Relaxed crystal structures

Ti2Ni2Ga (P42/mnm), relaxed in r2SCAN:
{"group": "P4_2/mnm", "cell": {"a": 6.647, "c": 6.169}, "sites": [["Ti", "4f", 0.1559, 0.1559, 0], ["Ti", "4g", 0.3138, 0.6862, 0], ["Ni", "8j", 0.3712, 0.3712, 0.2164], ["Ga", "4d", 0, 0.5, 0.25]]}

Sm3Ni6Ga2 (Im-3m), relaxed in r2SCAN:
{"group": "Im-3m", "cell": {"a": 8.925}, "sites": [["Sm", "12e", 0.2919, 0, 0], ["Ni", "24h", 0, 0.3352, 0.3352], ["Ga", "8c", 0.25, 0.25, 0.25]]}
